Relaxed crystal structures

YGa15Al16As32 (I-42m), relaxed in r2SCANh:
{"group": "I-42m", "cell": {"a": 11.379, "c": 22.751}, "sites": [["Y", "2a", 0, 0, 0], ["Ga", "2b", 0, 0, 0.5], ["Ga", "4c", 0, 0.5, 0], ["Ga", "4d", 0, 0.5, 0.25], ["Ga", "4e", 0, 0, 0.2499], ["Ga", "8i", 0.2458, 0.2458, 0.4999], ["Ga", "8i", 0.2495, 0.2495, 0.2498], ["Al", "16j", 0.0005, 0.2497, 0.625], ["Al", "16j", 0.0013, 0.254, 0.873], ["As", "8i", 0.1226, 0.1226, 0.4372], ["As", "8i", 0.1248, 0.1248, 0.187], ["As", "8i", 0.1252, 0.1252, 0.6876], ["As", "8i", 0.1381, 0.1381, 0.9309], ["As", "16j", 0.1221, 0.3738, 0.3115], ["As", "16j", 0.1249, 0.3749, 0.0627]]}

InGa16Al15As32 (I-42m), relaxed in r2SCANh:
{"group": "I-42m", "cell": {"a": 11.35, "c": 22.707}, "sites": [["In", "2a", 0, 0, 0], ["Ga", "16j", 0.0003, 0.2498, 0.375], ["Ga", "16j", 0.0003, 0.2521, 0.1261], ["Al", "2b", 0, 0, 0.5], ["Al", "4c", 0, 0.5, 0], ["Al", "4d", 0, 0.5, 0.25], ["Al", "4e", 0, 0, 0.25], ["Al", "8i", 0.2482, 0.2482, 0.5], ["Al", "8i", 0.2497, 0.2497, 0.7501], ["As", "8i", 0.124, 0.124, 0.5625], ["As", "8i", 0.1251, 0.1251, 0.3123], ["As", "8i", 0.1249, 0.1249, 0.8125], ["As", "8i", 0.1318, 0.1318, 0.0659], ["As", "16j", 0.1235, 0.3742, 0.6882], ["As", "16j", 0.1249, 0.3749, 0.9376]]}

Ga16Al16As31N (Fmm2), relaxed in r2SCANh:
{"group": "Fmm2", "cell": {"a": 15.904, "b": 15.909, "c": 22.471}, "sites": [["Ga", "8c", 0, 0.1071, 0], ["Ga", "8c", 0, 0.1243, 0.2597], ["Ga", "8c", 0, 0.1257, 0.7601], ["Ga", "8c", 0, 0.1279, 0.5095], ["Ga", "16e", 0.2471, 0.1235, 0.7613], ["Ga", "16e", 0.2498, 0.1242, 0.0091], ["Al", "8d", 0.1022, 0, 0.8955], ["Al", "8d", 0.1242, 0, 0.6344], ["Al", "8d", 0.1256, 0, 0.1342], ["Al", "8d", 0.1286, 0, 0.3848], ["Al", "16e", 0.1239, 0.2473, 0.1332], ["Al", "16e", 0.1248, 0.2493, 0.8842], ["As", "4a", 0, 0, 0.1966], ["As", "4a", 0, 0, 0.4468], ["As", "4a", 0, 0, 0.6974], ["As", "8b", 0.25, 0.25, 0.1973], ["As", "8b", 0.25, 0.25, 0.4468], ["As", "8c", 0, 0.2443, 0.9466], ["As", "8c", 0, 0.2494, 0.1969], ["As", "8d", 0.2422, 0, 0.946], ["As", "8d", 0.2492, 0, 0.697], ["As", "16e", 0.1214, 0.1208, 0.8258], ["As", "16e", 0.1218, 0.1216, 0.0686], ["As", "16e", 0.1254, 0.1257, 0.5721], ["As", "16e", 0.1257, 0.1251, 0.3222], ["N", "4a", 0, 0, 0.9448]]}

Ga16Al15BAs32 (I-42m), relaxed in r2SCANh:
{"group": "I-42m", "cell": {"a": 11.274, "c": 22.523}, "sites": [["Ga", "16j", 0.0011, 0.2447, 0.3776], ["Ga", "16j", 0.001, 0.2504, 0.1251], ["Al", "2a", 0, 0, 0], ["Al", "4c", 0, 0.5, 0], ["Al", "4d", 0, 0.5, 0.25], ["Al", "4e", 0, 0, 0.2501], ["Al", "8i", 0.2455, 0.2455, 0.4996], ["Al", "8i", 0.2492, 0.2492, 0.7496], ["B", "2b", 0, 0, 0.5], ["As", "8i", 0.111, 0.111, 0.5551], ["As", "8i", 0.1253, 0.1253, 0.3121], ["As", "8i", 0.1247, 0.1247, 0.8127], ["As", "8i", 0.1276, 0.1276, 0.062], ["As", "16j", 0.1231, 0.3717, 0.6863], ["As", "16j", 0.1248, 0.3748, 0.9376]]}

Ga16Al16SbAs31 (Fmm2), relaxed in r2SCANh:
{"group": "Fmm2", "cell": {"a": 16.06, "b": 16.065, "c": 22.703}, "sites": [["Ga", "8c", 0, 0.1239, 0], ["Ga", "8c", 0, 0.1252, 0.25], ["Ga", "8c", 0, 0.1247, 0.7501], ["Ga", "8c", 0, 0.1313, 0.4967], ["Ga", "16e", 0.249, 0.1256, 0.2506], ["Ga", "16e", 0.2499, 0.1252, 0.9999], ["Al", "8d", 0.1239, 0, 0.125], ["Al", "8d", 0.1248, 0, 0.3749], ["Al", "8d", 0.1253, 0, 0.8749], ["Al", "8d", 0.1324, 0, 0.6286], ["Al", "16e", 0.1254, 0.249, 0.8745], ["Al", "16e", 0.1251, 0.2499, 0.1249], ["Sb", "4a", 0, 0, 0.5627], ["As", "4a", 0, 0, 0.0626], ["As", "4a", 0, 0, 0.3125], ["As", "4a", 0, 0, 0.8127], ["As", "8b", 0.25, 0.25, 0.0625], ["As", "8b", 0.25, 0.25, 0.3127], ["As", "8c", 0, 0.248, 0.0624], ["As", "8c", 0, 0.2498, 0.8126], ["As", "8d", 0.2477, 0, 0.0624], ["As", "8d", 0.2497, 0, 0.3126], ["As", "16e", 0.1248, 0.125, 0.1873], ["As", "16e", 0.1249, 0.1247, 0.9373], ["As", "16e", 0.1261, 0.1262, 0.4361], ["As", "16e", 0.1263, 0.1262, 0.6885]]}

ScGa15Al16As32 (I-42m), relaxed in r2SCANh:
{"group": "I-42m", "cell": {"a": 11.357, "c": 22.705}, "sites": [["Sc", "2a", 0, 0, 0], ["Ga", "2b", 0, 0, 0.5], ["Ga", "4c", 0, 0.5, 0], ["Ga", "4d", 0, 0.5, 0.25], ["Ga", "4e", 0, 0, 0.25], ["Ga", "8i", 0.2473, 0.2473, 0.5], ["Ga", "8i", 0.2497, 0.2497, 0.2499], ["Al", "16j", 0.0003, 0.2499, 0.625], ["Al", "16j", 0.0009, 0.2522, 0.8739], ["As", "8i", 0.1236, 0.1236, 0.4372], ["As", "8i", 0.1248, 0.1248, 0.1872], ["As", "8i", 0.1251, 0.1251, 0.6875], ["As", "8i", 0.1321, 0.1321, 0.9341], ["As", "16j", 0.1234, 0.3743, 0.312], ["As", "16j", 0.1249, 0.3749, 0.0627]]}

Ga16Al16As31P (Fmm2), relaxed in r2SCANh:
{"group": "Fmm2", "cell": {"a": 16, "b": 16.004, "c": 22.618}, "sites": [["Ga", "8c", 0, 0.122, 0], ["Ga", "8c", 0, 0.1251, 0.2484], ["Ga", "8c", 0, 0.1249, 0.7484], ["Ga", "8c", 0, 0.1255, 0.4985], ["Ga", "16e", 0.2495, 0.1248, 0.2482], ["Ga", "16e", 0.25, 0.1249, 0.4985], ["Al", "8d", 0.1217, 0, 0.1219], ["Al", "8d", 0.1249, 0, 0.3735], ["Al", "8d", 0.1251, 0, 0.8735], ["Al", "8d", 0.1255, 0, 0.6234], ["Al", "16e", 0.1249, 0.2499, 0.1235], ["Al", "16e", 0.1248, 0.2496, 0.8737], ["As", "4a", 0, 0, 0.311], ["As", "4a", 0, 0, 0.5611], ["As", "4a", 0, 0, 0.8111], ["As", "8b", 0.25, 0.25, 0.0611], ["As", "8b", 0.25, 0.25, 0.311], ["As", "8c", 0, 0.2491, 0.0611], ["As", "8c", 0, 0.2499, 0.8111], ["As", "8d", 0.2489, 0, 0.0612], ["As", "8d", 0.2499, 0, 0.3111], ["As", "16e", 0.1245, 0.1244, 0.1853], ["As", "16e", 0.1245, 0.1245, 0.9364], ["As", "16e", 0.1251, 0.1251, 0.4358], ["As", "16e", 0.1251, 0.125, 0.6858], ["P", "4a", 0, 0, 0.0609]]}

Ga16Al16BiAs31 (Fmm2), relaxed in r2SCANh:
{"group": "Fmm2", "cell": {"a": 16.075, "b": 16.079, "c": 22.723}, "sites": [["Ga", "8c", 0, 0.1235, 0], ["Ga", "8c", 0, 0.1253, 0.25], ["Ga", "8c", 0, 0.1246, 0.7501], ["Ga", "8c", 0, 0.1335, 0.4955], ["Ga", "16e", 0.2486, 0.1258, 0.2508], ["Ga", "16e", 0.2499, 0.1253, 0.9998], ["Al", "8d", 0.1235, 0, 0.125], ["Al", "8d", 0.1247, 0, 0.3748], ["Al", "8d", 0.1254, 0, 0.8749], ["Al", "8d", 0.135, 0, 0.6298], ["Al", "16e", 0.1255, 0.2487, 0.8743], ["Al", "16e", 0.1251, 0.2498, 0.1248], ["Bi", "4a", 0, 0, 0.5632], ["As", "4a", 0, 0, 0.0626], ["As", "4a", 0, 0, 0.3124], ["As", "4a", 0, 0, 0.8127], ["As", "8b", 0.25, 0.25, 0.0625], ["As", "8b", 0.25, 0.25, 0.3128], ["As", "8c", 0, 0.2474, 0.0624], ["As", "8c", 0, 0.2497, 0.8125], ["As", "8d", 0.2469, 0, 0.0623], ["As", "8d", 0.2496, 0, 0.3126], ["As", "16e", 0.1247, 0.125, 0.1874], ["As", "16e", 0.1248, 0.1246, 0.9374], ["As", "16e", 0.1265, 0.1265, 0.4358], ["As", "16e", 0.1267, 0.1266, 0.6889]]}

Ga16Al16BiAs31 (Fmm2), relaxed in HSEsol:
{"group": "Fmm2", "cell": {"a": 16.011, "b": 16.014, "c": 22.622}, "sites": [["Ga", "8d", 0.1235, 0, 0], ["Ga", "8d", 0.1253, 0, 0.2499], ["Ga", "8d", 0.1246, 0, 0.7501], ["Ga", "8d", 0.1334, 0, 0.4955], ["Ga", "16e", 0.1253, 0.2499, 0.9998], ["Ga", "16e", 0.1258, 0.2486, 0.2507], ["Al", "8c", 0, 0.1235, 0.125], ["Al", "8c", 0, 0.1247, 0.3748], ["Al", "8c", 0, 0.1254, 0.8749], ["Al", "8c", 0, 0.1349, 0.6298], ["Al", "16e", 0.2486, 0.1254, 0.8743], ["Al", "16e", 0.2499, 0.1251, 0.1248], ["Bi", "4a", 0, 0, 0.5631], ["As", "4a", 0, 0, 0.0625], ["As", "4a", 0, 0, 0.3122], ["As", "4a", 0, 0, 0.8127], ["As", "8b", 0.25, 0.25, 0.0624], ["As", "8b", 0.25, 0.25, 0.3127], ["As", "8c", 0, 0.2469, 0.0621], ["As", "8c", 0, 0.2496, 0.3125], ["As", "8d", 0.2474, 0, 0.0623], ["As", "8d", 0.2497, 0, 0.8124], ["As", "16e", 0.125, 0.1247, 0.1874], ["As", "16e", 0.1246, 0.1248, 0.9375], ["As", "16e", 0.1265, 0.1265, 0.4358], ["As", "16e", 0.1266, 0.1266, 0.689]]}
